Relaxed structures from a DFT study of the Si vacancy at the C core of the basal 30° Shockley partial in SiC (P63mc)

They can include metastable forms and reference structures, such as a clean host or a free molecule. Learned potentials proposed many of the starting structures, and made any amorphous part.

The defect in the dipole's cell (C448Si447, charge -2), relaxed in r2SCAN:
895
Lattice="19.1785 -20.1684 -0.681 18.2296 20.1684 0.7312 0 0 12.3107" pbc="T T T"
Si 20.801 -2.199 0.133
C 15.345 -0.334 0.082
Si 11.46 0.182 0.105
C 17.279 -17.959 0.194
Si 20.856 -17.336 0.197
C 20.889 -5.351 0.243
Si 19.092 -4.727 0.229
C 19.037 -2.834 0.158
C 24.426 -2.798 0.186
Si 15.449 -2.219 0.19
Si 26.204 -2.136 0.197
C 15.557 -15.439 0.287
C 20.896 -15.443 0.251
Si 19.122 -14.811 0.261
C 19.144 -12.915 0.292
C 24.499 -12.916 0.317
Si 15.586 -12.29 0.325
Si 20.928 -12.29 0.293
C 15.592 -10.408 0.325
C 20.932 -10.397 0.304
Si 17.366 -9.771 0.303
Si 22.713 -9.759 0.325
C 17.357 -7.88 0.285
C 22.703 -7.857 0.318
Si 15.572 -7.258 0.299
Si 20.913 -7.241 0.285
C 15.549 -5.376 0.271
Si 13.761 -4.748 0.312
Si 24.468 -4.694 0.279
C 13.712 -2.86 0.273
C 13.808 -12.91 0.365
C 10.259 -10.403 0.428
C 26.286 -10.393 0.386
Si 12.039 -9.781 0.376
C 12.035 -7.909 0.357
Si 10.257 -7.299 0.417
Si 26.283 -7.207 0.393
C 10.257 -5.454 0.425
C 26.279 -5.295 0.36
C 10.272 -2.49 0.436
Si 28.071 -9.762 0.452
C 28.066 -7.848 0.479
Si 8.525 -4.772 0.502
Si 29.899 -4.697 0.545
C 8.727 -2.88 0.537
C 31.678 -5.347 0.598
C 29.944 -2.8 0.606
C 3.261 -2.839 0.669
Si 5.061 -2.215 0.652
Si 31.761 -2.191 0.692
C 5.137 -0.321 0.749
Si 8.913 0.279 0.703
C 31.885 -0.298 0.839
Si 3.377 0.311 0.777
Si 35.436 0.32 0.84
Si 30.145 0.343 0.912
C 3.447 2.203 0.876
Si 7.07 2.802 0.947
C 8.842 2.183 1.014
C 30.204 2.239 1.027
Si 33.748 2.842 0.963
C 7.085 4.708 1.001
Si 5.308 5.346 0.968
Si 7.11 7.869 1.043
Si 28.48 2.967 1.143
Si 10.691 5.304 1.122
Si 32.021 5.37 1.071
C 10.688 7.224 1.125
C 28.491 4.821 1.164
Si 26.709 5.416 1.242
C 26.708 7.29 1.233
Si 12.47 7.855 1.205
Si 28.489 7.898 1.174
C 12.466 9.76 1.217
Si 24.932 10.4 1.229
C 24.938 12.278 1.224
Si 12.476 12.926 1.25
C 24.993 2.25 1.316
Si 12.48 2.757 1.329
C 12.483 4.678 1.252
C 23.179 4.75 1.323
Si 16.066 5.343 1.324
Si 21.399 5.371 1.342
C 16.05 7.245 1.282
C 21.383 7.263 1.31
Si 17.825 7.874 1.304
Si 23.154 7.896 1.285
C 17.82 9.766 1.293
C 23.153 9.774 1.267
Si 14.25 10.391 1.262
Si 19.601 10.4 1.294
C 14.257 12.294 1.283
C 19.611 12.294 1.302
Si 17.837 12.917 1.31
Si 23.174 12.915 1.271
C 17.865 14.807 1.342
C 23.197 14.797 1.302
Si 16.094 15.44 1.341
Si 21.438 15.437 1.34
Si 25.065 0.351 1.437
C 14.305 2.18 1.416
C 19.692 2.214 1.427
Si 17.898 2.831 1.424
Si 23.215 2.862 1.372
C 17.858 4.724 1.357
C 16.147 17.335 1.403
Si 17.943 17.965 1.42
C 23.334 -0.298 1.526
Si 19.782 0.318 1.531
C 18.018 19.86 1.499
C 18.033 -0.323 1.567
Si 14.359 0.281 1.573
C 19.944 -17.96 1.722
Si 18.18 -17.331 1.74
C 16.371 -2.848 1.726
C 21.72 -2.821 1.695
Si 18.124 -2.211 1.682
Si 23.491 -2.181 1.689
C 12.556 -0.367 1.671
C 18.222 -15.441 1.795
Si 16.452 -14.808 1.825
Si 21.8 -14.815 1.8
C 21.82 -12.914 1.831
Si 18.254 -12.291 1.835
C 18.259 -10.403 1.84
Si 20.037 -9.766 1.839
C 14.695 -7.891 1.848
C 20.026 -7.87 1.825
Si 18.24 -7.251 1.816
C 18.215 -5.365 1.78
C 23.577 -5.331 1.82
Si 16.424 -4.738 1.791
Si 21.773 -4.716 1.775
C 10.985 -2.874 1.795
C 27.206 -2.719 1.817
Si 12.742 -2.241 1.771
C 16.474 -12.916 1.855
Si 12.925 -12.281 1.915
Si 23.607 -12.289 1.853
C 12.929 -10.408 1.908
C 23.609 -10.39 1.871
Si 14.703 -9.776 1.868
Si 25.393 -9.754 1.916
C 25.386 -7.841 1.922
Si 12.912 -7.274 1.881
Si 23.594 -7.227 1.862
C 12.892 -5.401 1.864
Si 11.104 -4.776 1.936
Si 27.19 -4.651 1.905
Si 9.367 -9.782 1.977
C 9.367 -7.916 1.963
Si 7.602 -7.274 2.023
Si 28.967 -7.22 2.035
C 7.616 -5.406 2.046
C 28.977 -5.313 2.053
Si 5.872 -4.743 2.105
Si 7.76 -2.24 2.095
Si 29.054 -2.159 2.146
Si 32.589 -4.721 2.162
C 5.941 -2.852 2.155
C 32.641 -2.824 2.23
Si 2.381 -2.206 2.215
C 7.879 -0.347 2.224
Si 34.444 -2.201 2.269
C 2.449 -0.311 2.291
Si 0.693 0.318 2.316
Si 6.081 0.292 2.283
Si 27.633 0.546 2.349
C 34.529 -0.306 2.367
Si 32.77 0.328 2.404
Si 4.363 2.82 2.435
C 29.275 -0.293 2.457
C 6.139 2.185 2.452
C 32.85 2.217 2.497
C 4.399 4.718 2.491
Si 9.776 2.749 2.624
Si 31.096 2.858 2.567
C 9.79 4.67 2.635
C 31.128 4.745 2.616
Si 8.001 5.32 2.563
C 8.006 7.236 2.587
C 27.618 2.364 2.706
Si 29.371 5.413 2.695
C 29.378 7.287 2.705
Si 9.793 7.856 2.655
C 9.787 9.765 2.681
Si 11.571 10.397 2.746
Si 25.848 2.914 2.826
C 25.825 4.786 2.799
Si 13.383 5.321 2.791
Si 24.051 5.394 2.846
C 13.372 7.232 2.758
C 18.72 7.254 2.849
C 24.042 7.277 2.822
Si 15.151 7.863 2.809
Si 20.492 7.884 2.846
Si 25.817 7.899 2.778
C 15.146 9.761 2.807
C 20.489 9.77 2.831
C 25.816 9.769 2.76
Si 16.928 10.394 2.83
Si 22.267 10.404 2.811
C 11.572 12.306 2.774
C 16.938 12.293 2.844
C 22.277 12.292 2.812
Si 15.159 12.917 2.832
Si 20.507 12.919 2.84
C 11.592 2.137 2.897
C 22.348 2.228 2.93
Si 15.213 2.812 2.939
C 15.181 4.709 2.862
C 20.522 4.734 2.893
Si 18.738 5.358 2.888
C 15.187 14.81 2.864
C 20.533 14.805 2.871
Si 18.768 15.439 2.89
C 18.818 17.332 2.947
C 26.049 -0.248 2.99
Si 22.432 0.334 3.044
C 17.019 2.202 2.971
Si 20.565 2.845 2.951
C 15.361 -0.338 3.109
C 20.686 -0.312 3.089
Si 17.111 0.304 3.075
C 19.036 -2.834 3.235
Si 15.446 -2.226 3.242
Si 20.798 -2.199 3.211
C 17.278 -17.958 3.27
Si 20.85 -17.334 3.274
C 20.893 -15.441 3.329
Si 19.12 -14.81 3.339
C 15.554 -5.38 3.345
C 20.888 -5.352 3.321
Si 19.092 -4.728 3.307
C 13.696 -2.878 3.308
C 24.442 -2.785 3.262
Si 26.231 -2.117 3.281
Si 11.756 0.238 3.288
C 15.557 -15.438 3.363
C 13.809 -12.911 3.443
C 19.143 -12.914 3.37
C 24.5 -12.916 3.394
Si 15.587 -12.292 3.402
Si 20.927 -12.289 3.371
C 15.594 -10.41 3.401
C 20.931 -10.396 3.381
Si 17.368 -9.773 3.38
Si 22.712 -9.76 3.403
C 12.035 -7.906 3.434
C 17.36 -7.882 3.361
C 22.702 -7.858 3.396
Si 15.577 -7.262 3.375
Si 20.912 -7.242 3.363
C 26.281 -5.294 3.436
Si 13.764 -4.762 3.376
Si 24.474 -4.687 3.356
C 10.258 -10.401 3.508
C 26.287 -10.395 3.464
Si 12.038 -9.781 3.453
Si 28.071 -9.762 3.53
Si 10.252 -7.298 3.488
Si 26.283 -7.207 3.47
C 10.247 -5.441 3.496
Si 10.233 -2.318 3.545
C 28.067 -7.848 3.556
Si 8.488 -4.792 3.587
Si 29.898 -4.698 3.628
C 31.678 -5.347 3.677
C 8.485 -2.923 3.654
C 3.252 -2.84 3.736
C 29.94 -2.801 3.696
Si 5.046 -2.216 3.714
Si 31.756 -2.187 3.777
C 5.109 -0.321 3.793
Si 3.356 0.312 3.836
C 31.866 -0.294 3.935
Si 8.605 0.265 3.872
Si 35.437 0.32 3.916
Si 30.106 0.35 4.007
C 3.438 2.204 3.951
Si 7.046 2.806 4.031
Si 33.748 2.843 4.04
Si 5.305 5.346 4.046
C 8.818 2.151 4.097
C 30.207 2.237 4.111
C 7.084 4.705 4.08
Si 32.022 5.37 4.148
Si 7.112 7.866 4.121
C 10.214 -0.516 4.184
Si 28.474 2.923 4.23
C 28.486 4.796 4.246
Si 10.698 5.304 4.2
C 10.691 7.223 4.203
C 12.499 4.692 4.327
Si 26.711 5.41 4.32
C 26.709 7.287 4.311
Si 12.473 7.855 4.282
Si 28.488 7.9 4.252
C 12.467 9.759 4.294
C 23.152 9.774 4.344
Si 14.251 10.391 4.34
Si 24.93 10.399 4.306
C 24.936 12.277 4.302
Si 12.476 12.926 4.327
Si 23.172 12.914 4.346
C 24.992 2.259 4.391
Si 12.524 2.79 4.416
Si 23.215 2.863 4.447
C 17.858 4.723 4.433
C 23.177 4.75 4.4
Si 16.067 5.343 4.4
Si 21.398 5.371 4.42
C 16.05 7.245 4.359
C 21.382 7.263 4.388
Si 17.825 7.874 4.381
Si 23.153 7.895 4.363
C 17.821 9.766 4.371
Si 19.601 10.4 4.371
C 14.258 12.294 4.361
C 19.611 12.294 4.379
Si 17.837 12.917 4.388
C 17.865 14.807 4.419
C 23.191 14.796 4.373
Si 16.094 15.44 4.418
Si 21.432 15.436 4.413
Si 25.103 0.368 4.498
C 14.348 2.19 4.491
C 19.693 2.214 4.504
Si 17.9 2.83 4.5
C 16.147 17.335 4.479
Si 17.942 17.965 4.496
C 18.025 -0.321 4.644
C 23.352 -0.289 4.587
Si 19.777 0.317 4.608
C 18.017 19.86 4.573
C 12.836 -0.373 4.738
Si 14.517 0.291 4.652
C 19.941 -17.959 4.799
Si 18.177 -17.331 4.818
C 16.36 -2.845 4.799
C 21.721 -2.818 4.77
Si 18.118 -2.209 4.757
Si 23.494 -2.173 4.762
C 18.22 -15.441 4.873
Si 16.451 -14.808 4.903
Si 21.795 -14.81 4.879
C 16.473 -12.916 4.934
C 21.818 -12.91 4.909
Si 18.253 -12.29 4.914
Si 23.608 -12.29 4.931
C 18.259 -10.403 4.918
C 23.609 -10.391 4.949
Si 14.707 -9.781 4.946
Si 20.036 -9.766 4.917
C 14.706 -7.901 4.925
C 20.026 -7.87 4.903
Si 18.24 -7.251 4.894
Si 23.594 -7.226 4.938
C 12.925 -5.43 4.943
C 18.214 -5.364 4.857
C 23.577 -5.331 4.894
Si 16.422 -4.738 4.867
Si 21.774 -4.714 4.852
C 27.197 -2.728 4.899
Si 12.858 -2.267 4.87
Si 12.926 -12.279 4.992
C 12.93 -10.406 4.986
Si 25.393 -9.754 4.993
C 9.366 -7.907 5.044
C 25.386 -7.841 4.999
Si 12.927 -7.291 4.961
Si 11.151 -4.844 5.011
Si 27.188 -4.655 4.983
C 11.161 -3.016 4.991
Si 9.367 -9.778 5.056
Si 7.596 -7.277 5.104
Si 28.966 -7.221 5.113
C 7.599 -5.408 5.13
C 28.975 -5.317 5.131
Si 5.845 -4.751 5.187
Si 32.592 -4.722 5.239
C 5.861 -2.866 5.249
Si 7.626 -2.245 5.205
Si 29.025 -2.147 5.225
C 32.647 -2.826 5.306
Si 2.379 -2.206 5.293
Si 34.449 -2.201 5.346
C 7.627 -0.352 5.324
C 2.446 -0.311 5.368
C 34.539 -0.306 5.443
Si 0.689 0.318 5.394
Si 5.945 0.304 5.382
C 29.163 -0.263 5.518
Si 32.784 0.329 5.473
C 6.106 2.194 5.531
Si 4.344 2.833 5.515
C 32.855 2.218 5.575
Si 31.101 2.86 5.642
C 4.391 4.726 5.569
Si 8.007 5.313 5.641
Si 9.8 2.736 5.694
C 9.798 4.66 5.707
C 31.13 4.746 5.693
C 8.009 7.231 5.665
Si 9.794 7.855 5.732
C 27.589 2.368 5.78
Si 29.373 5.415 5.765
C 13.374 7.235 5.837
C 29.379 7.288 5.78
C 9.787 9.764 5.759
C 25.817 9.771 5.838
Si 11.571 10.396 5.824
C 10.251 -0.528 5.922
Si 25.833 2.925 5.901
C 15.186 4.714 5.944
C 25.819 4.793 5.879
Si 13.389 5.328 5.875
Si 24.047 5.397 5.923
C 18.719 7.254 5.928
C 24.041 7.28 5.9
Si 15.152 7.865 5.888
Si 20.492 7.883 5.924
Si 25.817 7.9 5.855
C 15.147 9.761 5.885
C 20.489 9.77 5.909
Si 16.929 10.395 5.908
Si 22.267 10.404 5.888
C 11.572 12.306 5.851
C 16.939 12.293 5.922
C 22.277 12.292 5.89
Si 15.16 12.917 5.91
Si 20.507 12.919 5.918
C 15.188 14.81 5.942
C 20.532 14.805 5.949
C 25.942 -0.285 6.047
C 11.638 2.155 5.951
C 22.35 2.228 6.008
Si 15.226 2.82 6.025
Si 20.565 2.844 6.03
C 20.522 4.733 5.971
Si 18.737 5.357 5.966
Si 18.766 15.439 5.967
C 18.816 17.333 6.024
Si 22.44 0.334 6.114
Si 27.587 0.55 6.143
C 17.029 2.206 6.054
C 15.402 -0.331 6.227
C 20.688 -0.311 6.166
Si 11.876 0.256 6.2
Si 17.134 0.309 6.178
C 17.279 -17.958 6.35
C 19.03 -2.831 6.314
C 24.425 -2.798 6.341
Si 15.475 -2.22 6.343
Si 20.796 -2.198 6.289
Si 20.844 -17.331 6.353
C 15.557 -15.438 6.443
C 20.89 -15.439 6.407
Si 19.118 -14.809 6.417
C 19.142 -12.913 6.448
Si 20.927 -12.288 6.449
C 17.361 -7.882 6.44
Si 20.912 -7.241 6.44
C 15.559 -5.381 6.426
C 20.887 -5.35 6.398
Si 19.09 -4.726 6.385
Si 24.467 -4.693 6.434
C 13.738 -2.874 6.422
Si 26.203 -2.136 6.352
C 13.808 -12.91 6.521
C 24.503 -12.92 6.471
Si 15.587 -12.291 6.482
C 15.594 -10.41 6.481
C 20.931 -10.395 6.46
C 26.287 -10.395 6.541
Si 12.038 -9.78 6.533
Si 17.368 -9.773 6.459
Si 22.712 -9.759 6.481
C 12.036 -7.903 6.513
C 22.702 -7.856 6.474
Si 15.579 -7.262 6.455
Si 26.283 -7.207 6.549
C 26.278 -5.294 6.515
Si 13.775 -4.761 6.465
Si 10.265 -2.331 6.506
C 10.259 -10.401 6.585
Si 28.071 -9.762 6.607
C 28.066 -7.848 6.634
Si 10.254 -7.291 6.572
C 10.254 -5.429 6.574
Si 8.49 -4.78 6.657
Si 29.899 -4.696 6.701
C 8.495 -2.905 6.7
C 31.679 -5.347 6.754
C 3.232 -2.844 6.825
C 29.945 -2.799 6.761
Si 5.013 -2.215 6.811
Si 31.762 -2.191 6.848
Si 8.682 0.23 6.803
C 5.058 -0.321 6.903
Si 3.33 0.316 6.933
C 31.886 -0.297 6.994
Si 35.437 0.32 6.997
C 3.428 2.209 7.032
Si 30.146 0.342 7.067
Si 7.06 2.785 7.1
Si 33.748 2.842 7.119
Si 5.309 5.34 7.123
C 8.851 2.117 7.154
C 30.204 2.239 7.182
C 7.093 4.691 7.155
Si 32.021 5.37 7.226
Si 7.114 7.865 7.198
Si 28.48 2.967 7.299
C 28.491 4.821 7.32
Si 10.698 5.302 7.278
C 10.691 7.223 7.279
Si 28.489 7.899 7.33
C 12.499 4.696 7.406
Si 26.709 5.416 7.397
C 16.05 7.246 7.439
C 26.709 7.291 7.389
Si 12.473 7.855 7.361
Si 23.153 7.896 7.441
C 12.467 9.76 7.372
C 17.821 9.766 7.449
C 23.152 9.774 7.423
Si 14.251 10.391 7.418
Si 19.601 10.401 7.449
Si 24.931 10.399 7.385
C 14.258 12.295 7.439
C 24.935 12.277 7.382
Si 12.477 12.926 7.405
Si 23.169 12.912 7.428
C 24.992 2.25 7.472
Si 12.524 2.793 7.501
Si 23.214 2.862 7.528
C 17.858 4.724 7.514
C 23.178 4.75 7.478
Si 16.067 5.345 7.484
Si 21.398 5.37 7.498
C 21.382 7.263 7.466
Si 17.825 7.874 7.46
C 19.612 12.295 7.458
Si 17.837 12.918 7.466
C 17.866 14.808 7.498
C 23.185 14.792 7.459
Si 16.095 15.44 7.497
Si 21.426 15.434 7.496
Si 25.064 0.351 7.592
C 14.342 2.192 7.569
C 19.693 2.214 7.585
Si 17.9 2.832 7.584
C 16.149 17.336 7.559
Si 17.946 17.965 7.578
C 18.032 -0.32 7.739
C 23.331 -0.297 7.682
Si 14.461 0.292 7.737
Si 19.782 0.318 7.695
C 18.021 19.86 7.657
Si 18.121 -2.208 7.847
Si 23.489 -2.181 7.844
C 12.726 -0.352 7.802
C 19.943 -17.959 7.881
Si 18.179 -17.331 7.898
C 18.214 -5.363 7.937
Si 21.772 -4.715 7.931
C 16.364 -2.843 7.898
C 21.717 -2.82 7.85
C 18.221 -15.441 7.951
Si 16.452 -14.808 7.981
Si 21.798 -14.812 7.955
C 16.473 -12.916 8.012
C 21.819 -12.912 7.985
Si 18.254 -12.29 7.992
Si 23.608 -12.291 8.008
C 18.259 -10.403 7.997
C 23.609 -10.391 8.025
Si 14.704 -9.775 8.024
Si 20.037 -9.766 7.995
C 14.698 -7.891 8.003
C 20.026 -7.87 7.981
Si 12.917 -7.273 8.04
Si 18.24 -7.25 7.973
Si 23.593 -7.226 8.017
C 12.905 -5.401 8.023
C 23.576 -5.33 7.975
Si 16.422 -4.736 7.952
C 27.206 -2.719 7.972
Si 12.823 -2.239 7.959
Si 12.926 -12.279 8.071
C 12.93 -10.405 8.064
Si 9.368 -9.775 8.133
Si 25.393 -9.754 8.07
C 9.368 -7.904 8.121
C 25.385 -7.841 8.076
Si 11.129 -4.778 8.095
Si 27.19 -4.651 8.06
C 11.1 -2.903 8.098
Si 7.598 -7.272 8.181
Si 28.967 -7.22 8.19
C 7.607 -5.402 8.204
C 28.977 -5.313 8.208
Si 5.854 -4.744 8.264
Si 32.59 -4.72 8.317
C 5.885 -2.858 8.321
Si 7.67 -2.236 8.282
Si 29.054 -2.159 8.301
C 32.642 -2.823 8.386
Si 2.382 -2.206 8.384
Si 34.446 -2.201 8.425
C 7.736 -0.35 8.352
Si 6.008 0.295 8.434
C 2.448 -0.311 8.467
C 34.532 -0.306 8.525
Si 0.693 0.318 8.482
Si 27.633 0.546 8.503
C 29.275 -0.293 8.612
Si 32.772 0.328 8.56
C 6.121 2.188 8.603
Si 4.354 2.826 8.588
C 4.395 4.722 8.645
C 32.851 2.217 8.653
Si 31.097 2.858 8.723
Si 8.007 5.313 8.717
C 8.008 7.232 8.742
Si 9.797 2.725 8.771
C 9.794 4.659 8.78
C 31.128 4.745 8.771
Si 9.793 7.856 8.809
C 9.787 9.765 8.835
C 27.618 2.364 8.861
Si 29.372 5.413 8.851
C 13.373 7.236 8.916
C 29.379 7.288 8.86
Si 25.818 7.901 8.934
C 25.818 9.772 8.916
Si 11.571 10.396 8.902
C 11.572 12.306 8.929
C 11.625 2.163 9.027
Si 25.848 2.914 8.981
C 15.181 4.711 9.024
C 20.521 4.734 9.05
C 25.825 4.786 8.954
Si 13.384 5.327 8.957
Si 18.737 5.358 9.046
Si 24.051 5.394 9.001
C 18.719 7.254 9.006
C 24.043 7.278 8.977
Si 15.151 7.865 8.966
Si 20.492 7.884 9.002
C 15.146 9.762 8.963
C 20.489 9.77 8.987
Si 16.929 10.395 8.985
Si 22.267 10.405 8.968
C 16.938 12.294 9
C 22.277 12.292 8.971
Si 15.16 12.917 8.988
Si 20.507 12.919 8.999
C 15.187 14.811 9.02
C 20.533 14.805 9.033
Si 18.768 15.439 9.049
C 26.049 -0.248 9.145
C 17.018 2.204 9.134
C 22.347 2.228 9.087
Si 15.213 2.814 9.11
Si 20.563 2.845 9.109
C 18.819 17.332 9.109
Si 22.431 0.334 9.203
C 15.347 -0.331 9.313
C 20.684 -0.311 9.25
Si 11.786 0.261 9.33
Si 17.103 0.306 9.26
C 17.279 -17.958 9.427
Si 20.855 -17.336 9.431
C 19.034 -2.832 9.396
C 24.442 -2.785 9.417
Si 15.44 -2.219 9.433
Si 20.797 -2.198 9.369
Si 26.231 -2.117 9.436
C 15.558 -15.438 9.52
C 20.895 -15.443 9.484
Si 19.122 -14.811 9.495
C 19.144 -12.915 9.525
C 24.5 -12.917 9.549
Si 20.928 -12.289 9.526
C 20.931 -10.396 9.537
Si 17.367 -9.771 9.536
C 17.357 -7.879 9.518
Si 15.574 -7.257 9.533
Si 20.912 -7.241 9.519
C 15.549 -5.374 9.505
C 20.888 -5.351 9.478
Si 19.091 -4.726 9.465
Si 24.474 -4.687 9.511
C 13.687 -2.862 9.521
C 13.809 -12.91 9.598
Si 15.587 -12.29 9.559
C 15.593 -10.408 9.558
C 26.287 -10.393 9.618
Si 12.037 -9.776 9.61
Si 22.712 -9.76 9.558
C 12.035 -7.899 9.591
C 22.702 -7.858 9.552
Si 10.257 -7.278 9.648
Si 26.284 -7.207 9.625
C 26.281 -5.294 9.591
Si 13.758 -4.749 9.55
C 10.229 -0.483 9.608
C 10.259 -10.399 9.662
Si 28.071 -9.762 9.684
C 28.067 -7.848 9.711
C 10.256 -5.414 9.651
Si 8.494 -4.773 9.738
Si 10.238 -2.266 9.723
C 31.678 -5.347 9.832
Si 29.897 -4.698 9.783
C 8.493 -2.909 9.787
C 3.263 -2.838 9.909
C 29.94 -2.801 9.851
Si 5.065 -2.216 9.9
Si 31.756 -2.187 9.932
Si 8.683 0.264 9.938
C 5.142 -0.322 9.99
Si 3.378 0.31 10.015
C 31.866 -0.294 10.09
Si 35.438 0.32 10.075
C 3.446 2.203 10.111
Si 30.106 0.35 10.162
C 8.828 2.159 10.235
Si 7.059 2.803 10.175
Si 33.748 2.843 10.196
C 7.085 4.705 10.232
Si 5.307 5.345 10.2
C 30.207 2.237 10.266
Si 32.022 5.37 10.303
Si 7.111 7.868 10.274
Si 28.474 2.923 10.385
C 28.486 4.796 10.401
Si 10.694 5.307 10.352
C 10.689 7.226 10.355
Si 12.471 7.855 10.439
Si 28.489 7.902 10.407
C 12.466 9.76 10.45
C 24.993 2.259 10.546
C 12.49 4.693 10.486
Si 26.711 5.411 10.475
C 16.049 7.245 10.517
C 21.383 7.263 10.543
C 26.71 7.289 10.466
Si 17.825 7.874 10.538
Si 23.154 7.896 10.518
C 17.82 9.766 10.527
C 23.153 9.774 10.501
Si 14.251 10.392 10.495
Si 19.601 10.4 10.527
Si 24.931 10.401 10.463
C 14.258 12.295 10.516
C 19.611 12.294 10.536
C 24.937 12.279 10.459
Si 12.476 12.926 10.483
Si 17.837 12.917 10.544
Si 23.173 12.916 10.506
C 23.196 14.798 10.54
Si 12.498 2.779 10.583
Si 23.216 2.864 10.603
C 17.856 4.723 10.592
C 23.178 4.751 10.555
Si 16.064 5.343 10.562
Si 21.399 5.371 10.575
C 17.865 14.807 10.577
Si 16.094 15.44 10.575
Si 21.438 15.437 10.576
C 16.148 17.335 10.637
C 23.354 -0.289 10.742
Si 25.104 0.368 10.653
C 14.321 2.186 10.654
C 19.69 2.214 10.663
Si 17.895 2.83 10.662
Si 17.944 17.965 10.656
C 18.019 19.86 10.737
C 18.017 -0.321 10.814
Si 19.773 0.318 10.771
C 21.724 -2.818 10.925
Si 18.117 -2.209 10.921
Si 23.495 -2.173 10.917
C 12.669 -0.356 10.945
Si 14.406 0.283 10.852
C 19.947 -17.961 10.957
Si 18.181 -17.332 10.975
C 18.222 -15.442 11.029
Si 21.801 -14.815 11.033
C 18.212 -5.363 11.015
C 23.578 -5.331 11.05
Si 16.419 -4.734 11.029
Si 21.775 -4.714 11.008
C 16.362 -2.842 10.97
Si 16.452 -14.809 11.059
C 16.473 -12.916 11.089
C 21.82 -12.913 11.063
Si 12.926 -12.279 11.147
Si 18.254 -12.291 11.069
Si 23.607 -12.289 11.086
C 12.93 -10.406 11.14
C 18.259 -10.403 11.074
C 23.609 -10.39 11.103
Si 14.703 -9.775 11.101
Si 20.036 -9.766 11.073
Si 25.393 -9.754 11.148
C 14.697 -7.892 11.08
C 20.025 -7.87 11.059
Si 12.916 -7.272 11.12
Si 18.238 -7.25 11.051
Si 23.594 -7.226 11.093
C 12.902 -5.404 11.105
Si 27.188 -4.655 11.138
C 27.197 -2.729 11.053
Si 12.758 -2.232 11.082
Si 9.369 -9.776 11.209
C 9.371 -7.906 11.196
C 25.386 -7.84 11.154
Si 11.117 -4.785 11.2
Si 7.604 -7.271 11.259
Si 28.966 -7.221 11.269
C 7.618 -5.405 11.284
C 28.975 -5.317 11.286
Si 5.874 -4.741 11.348
Si 32.591 -4.722 11.394
C 5.943 -2.854 11.424
C 11.014 -2.927 11.357
Si 7.757 -2.23 11.388
Si 29.024 -2.147 11.38
C 32.646 -2.826 11.461
Si 2.389 -2.206 11.457
Si 34.447 -2.201 11.501
C 2.463 -0.311 11.537
C 7.837 -0.344 11.505
C 34.537 -0.306 11.599
Si 0.7 0.316 11.555
Si 6.079 0.294 11.554
Si 32.783 0.329 11.629
C 29.163 -0.263 11.673
C 6.14 2.19 11.687
C 32.854 2.218 11.73
Si 4.367 2.822 11.669
C 4.399 4.72 11.724
Si 9.78 2.773 11.844
Si 31.101 2.86 11.797
C 31.13 4.746 11.848
Si 7.998 5.326 11.795
C 8.004 7.24 11.82
C 27.589 2.368 11.935
C 9.784 4.687 11.857
Si 29.373 5.416 11.92
C 29.379 7.288 11.934
Si 9.792 7.856 11.887
C 9.787 9.765 11.914
C 25.82 4.793 12.034
Si 13.378 5.32 12.033
C 13.371 7.232 11.995
Si 15.149 7.863 12.044
Si 25.818 7.901 12.011
C 15.145 9.761 12.04
C 25.818 9.772 11.993
Si 11.571 10.397 11.979
Si 22.268 10.405 12.044
C 11.571 12.306 12.007
C 22.278 12.293 12.047
C 11.572 2.153 12.097
Si 25.834 2.925 12.056
C 15.177 4.709 12.102
C 20.523 4.734 12.126
Si 18.738 5.358 12.122
Si 24.048 5.398 12.078
C 18.72 7.254 12.083
C 24.042 7.28 12.055
Si 20.493 7.884 12.08
C 20.489 9.77 12.064
Si 16.928 10.394 12.063
C 16.938 12.292 12.077
Si 15.159 12.917 12.065
Si 20.508 12.919 12.075
C 15.188 14.809 12.097
C 20.535 14.806 12.108
Si 18.769 15.439 12.125
C 25.943 -0.285 12.202
C 17.012 2.204 12.212
C 22.351 2.228 12.163
Si 15.203 2.81 12.183
Si 20.565 2.844 12.185
C 18.822 17.334 12.184
C 20.693 -0.312 12.32
Si 17.097 0.307 12.337
Si 22.443 0.334 12.269
Si 27.588 0.55 12.298
